Relaxed structures from a DFT study of these cases:
- Ti in place of one W atom in the top plane of the W(100) surface
- Ti in place of one W atom 1.5 Å below the W(100) surface
- Ti in place of one W atom 3.1 Å below the W(100) surface
- Ti in place of one W atom 4.6 Å below the W(100) surface

They can include metastable forms, forms that only their symmetry keeps from distorting, and reference structures, such as a clean host or a free molecule. Many lattices were held, and may come from another functional. Learned potentials proposed many of the starting structures, and made any amorphous part.

A slab (1 Ti and 55 W atoms), relaxed in rev-vdW-DF2 with the first 16 atoms held:
56
Lattice="8.9724 0 0 0 8.9724 0 0 0 23" pbc="T T F"
W 2.243 0 5.5
W 6.729 0 5.5
W 0 2.243 5.5
W 4.486 2.243 5.5
W 2.243 4.486 5.5
W 6.729 4.486 5.5
W 0 6.729 5.5
W 4.486 6.729 5.5
W 0 0 7.086
W 4.486 0 7.086
W 2.243 2.243 7.086
W 6.729 2.243 7.086
W 0 4.486 7.086
W 4.486 4.486 7.086
W 2.243 6.729 7.086
W 6.729 6.729 7.086
W 2.241 0 8.662
W 6.726 0.001 8.66
W 0 2.243 8.669
W 4.486 2.243 8.665
W 2.241 4.486 8.662
W 6.726 4.485 8.66
W 0.002 6.729 8.662
W 4.489 6.729 8.667
W 4.486 0.002 10.246
W 8.971 0.002 10.249
W 2.244 2.243 10.244
W 6.727 2.243 10.244
W 4.486 4.484 10.246
W 8.971 4.484 10.249
W 2.248 6.729 10.25
W 6.732 6.729 10.248
W 2.231 0 11.819
W 6.711 0.007 11.812
W 0.001 2.243 11.835
W 4.503 2.243 11.839
W 2.231 4.486 11.819
W 6.711 4.479 11.812
W 0.019 6.729 11.814
W 4.508 6.729 11.825
W 4.463 0 13.427
W 2.285 2.243 13.403
W 6.748 2.243 13.446
W 4.463 4.486 13.427
W 8.934 4.49 13.42
W 2.285 6.729 13.423
W 6.775 6.729 13.412
W 8.934 8.968 13.419
W 1.993 0.008 14.885
W 0.263 2.243 14.898
W 1.993 4.479 14.885
W 6.549 4.506 14.851
W 0.249 6.73 14.894
W 4.725 6.729 14.88
W 6.548 8.952 14.851
Ti 4.622 2.242 15.003

A slab (1 Ti and 55 W atoms), relaxed in rev-vdW-DF2 with the first 16 atoms held:
56
Lattice="8.9724 0 0 0 8.9724 0 0 0 23" pbc="T T F"
W 2.243 0 5.5
W 6.729 0 5.5
W 0 2.243 5.5
W 4.486 2.243 5.5
W 2.243 4.486 5.5
W 6.729 4.486 5.5
W 0 6.729 5.5
W 4.486 6.729 5.5
W 0 0 7.086
W 4.486 0 7.086
W 2.243 2.243 7.086
W 6.729 2.243 7.086
W 0 4.486 7.086
W 4.486 4.486 7.086
W 2.243 6.729 7.086
W 6.729 6.729 7.086
W 2.245 0 8.658
W 6.732 0.001 8.664
W 4.484 2.243 8.658
W 8.971 2.243 8.663
W 2.245 4.486 8.658
W 6.732 4.485 8.664
W 4.483 6.729 8.662
W 8.971 6.729 8.665
W 4.489 4.488 10.243
W 6.729 6.729 10.25
W 4.489 8.971 10.243
W 0.001 0 10.25
W 2.243 2.243 10.251
W 6.728 2.243 10.252
W 0.001 4.486 10.25
W 2.24 6.729 10.252
W 4.475 2.243 11.804
W 8.957 2.243 11.826
W 2.26 4.493 11.812
W 6.748 4.487 11.822
W 4.47 6.729 11.818
W 8.951 6.729 11.826
W 2.26 8.965 11.812
W 6.748 8.971 11.822
W 0.048 0.008 13.426
W 4.517 0.009 13.406
Ti 2.205 2.243 13.389
W 6.68 2.243 13.417
W 0.048 4.478 13.427
W 4.517 4.477 13.406
W 2.203 6.729 13.42
W 6.68 6.729 13.424
W 6.98 0.001 14.895
W 4.203 2.243 14.875
W 8.69 2.242 14.908
W 2.499 4.491 14.888
W 6.978 4.486 14.895
W 4.236 6.728 14.892
W 8.704 6.73 14.893
W 2.497 8.968 14.887

A slab (1 Ti and 55 W atoms), relaxed in rev-vdW-DF2 with the first 16 atoms held:
56
Lattice="8.9724 0 0 0 8.9724 0 0 0 23" pbc="T T F"
W 2.243 0 5.5
W 6.729 0 5.5
W 0 2.243 5.5
W 4.486 2.243 5.5
W 2.243 4.486 5.5
W 6.729 4.486 5.5
W 0 6.729 5.5
W 4.486 6.729 5.5
W 0 0 7.086
W 4.486 0 7.086
W 2.243 2.243 7.086
W 6.729 2.243 7.086
W 0 4.486 7.086
W 4.486 4.486 7.086
W 2.243 6.729 7.086
W 6.729 6.729 7.086
W 2.246 0 8.673
W 6.73 0 8.659
W 4.483 2.243 8.663
W 8.969 2.243 8.661
W 2.245 4.486 8.677
W 6.73 4.486 8.671
W 4.483 6.73 8.663
W 8.969 6.729 8.661
W 4.491 0 10.248
W 8.969 0 10.246
W 2.241 2.238 10.245
W 6.728 2.239 10.247
W 4.494 4.486 10.243
W 8.968 4.486 10.243
W 2.241 6.734 10.245
W 6.728 6.733 10.247
W 2.257 0 11.819
W 6.742 0 11.816
W 8.962 2.246 11.815
W 4.464 2.251 11.816
Ti 2.262 4.486 11.825
W 6.745 4.486 11.817
W 4.464 6.721 11.816
W 8.962 6.726 11.815
W 0.035 0 13.417
W 4.526 0 13.42
W 2.209 2.241 13.419
W 6.692 2.24 13.418
W 0.039 4.487 13.414
W 4.532 4.486 13.421
W 2.209 6.731 13.419
W 6.692 6.733 13.418
W 2.485 -0.001 14.888
W 6.974 0.001 14.891
W 4.247 2.24 14.886
W 8.724 2.239 14.889
W 2.485 4.485 14.878
W 6.983 4.487 14.886
W 4.248 6.733 14.886
W 8.724 6.735 14.889

A slab (1 Ti and 55 W atoms), relaxed in rev-vdW-DF2 with the first 16 atoms held:
56
Lattice="8.9724 0 0 0 8.9724 0 0 0 23" pbc="T T F"
W 2.243 0 5.5
W 6.729 0 5.5
W 0 2.243 5.5
W 4.486 2.243 5.5
W 2.243 4.486 5.5
W 6.729 4.486 5.5
W 0 6.729 5.5
W 4.486 6.729 5.5
W 0 0 7.086
W 4.486 0 7.086
W 2.243 2.243 7.086
W 6.729 2.243 7.086
W 0 4.486 7.086
W 4.486 4.486 7.086
W 2.243 6.729 7.086
W 6.729 6.729 7.086
W 2.245 0.003 8.661
W 6.731 0.002 8.661
W 4.487 2.243 8.661
W 8.968 2.243 8.662
W 2.245 4.483 8.661
W 6.731 4.484 8.661
W 4.486 6.729 8.661
W 8.969 6.729 8.663
W 2.242 2.243 10.246
W 6.728 2.243 10.247
W 0.006 4.492 10.246
W 4.482 4.49 10.246
Ti 2.243 6.729 10.25
W 6.726 6.729 10.245
W 0.006 8.967 10.246
W 4.482 8.968 10.246
W 2.258 0.005 11.816
W 6.745 0.004 11.814
W 4.472 2.243 11.816
W 8.951 2.243 11.814
W 2.258 4.481 11.816
W 6.745 4.482 11.814
W 4.47 6.729 11.816
W 8.95 6.729 11.815
W 0.041 -0.001 13.417
W 4.527 -0.001 13.417
W 2.2 2.243 13.411
W 6.688 2.243 13.42
W 0.041 4.487 13.417
W 4.527 4.486 13.417
W 2.201 6.729 13.407
W 6.689 6.729 13.404
W 4.227 2.243 14.892
W 8.722 2.243 14.885
W 2.501 4.493 14.898
W 6.981 4.494 14.888
W 4.219 6.729 14.897
W 8.71 6.729 14.899
W 2.501 8.965 14.897
W 6.981 8.964 14.888
